Relaxed structures from a DFT study of gaseous RuCpEt; name: (cyclopentadienyl)(ethyl)ruthenium

They can include metastable forms and fragments. An ion may have rearranged or come apart. Learned potentials proposed many of the starting structures.

The neutral form of RuCpEt (7 C, 10 H and 1 Ru atoms, singlet), relaxed in ωB97X-D3(BJ):
18
pbc="F F F"
Ru 0.03 -0.28 0.387
C 0.201 1.799 0.043
C -0.836 1.212 -0.782
C -1.848 0.693 0.093
C -1.398 0.936 1.434
C -0.176 1.677 1.415
H 1.102 2.287 -0.329
H -0.856 1.206 -1.871
H -2.782 0.215 -0.197
H -1.921 0.613 2.336
H 0.374 2.043 2.279
C 1.685 -1.566 -0.562
C 0.251 -1.918 -0.823
H 2.249 -1.175 -1.419
H 1.797 -0.664 0.228
H 2.277 -2.334 -0.041
H -0.063 -2.851 -0.323
H -0.086 -1.894 -1.866

The cation of RuCpEt (7 C, 10 H and 1 Ru atoms, charge +1, doublet), relaxed in ωB97X-D3(BJ):
18
pbc="F F F"
Ru 0.24 -0.251 0.586
C 0.129 1.875 0.059
C -0.704 1.025 -0.775
C -1.719 0.442 0.056
C -1.46 0.879 1.393
C -0.37 1.808 1.378
H 0.972 2.475 -0.284
H -0.61 0.912 -1.856
H -2.53 -0.209 -0.267
H -2.025 0.586 2.279
H 0.059 2.3 2.252
C 1.693 -1.495 -0.691
C 0.262 -1.88 -0.616
H 2.052 -1.189 -1.683
H 1.906 -0.468 -0.103
H 2.399 -2.179 -0.202
H 0.029 -2.756 0.015
H -0.321 -1.873 -1.542

The anion of RuCpEt (7 C, 10 H and 1 Ru atoms, charge -1, doublet), relaxed in ωB97X-D3(BJ):
18
pbc="F F F"
Ru 0.334 -0.045 -0.086
C -1.589 1.079 0.312
C -1.134 0.35 1.458
C 0.145 0.879 1.867
C 0.499 1.92 0.938
C -0.55 2.006 -0.034
H -2.539 0.947 -0.207
H -1.689 -0.434 1.976
H 0.704 0.591 2.758
H 1.386 2.554 0.982
H -0.578 2.708 -0.871
C 0.78 -1.488 -1.777
C 0.553 -2.1 -0.431
H 0.02 -1.71 -2.544
H 0.773 -0.256 -1.779
H 1.781 -1.653 -2.212
H 1.438 -2.603 -0.005
H -0.337 -2.743 -0.345
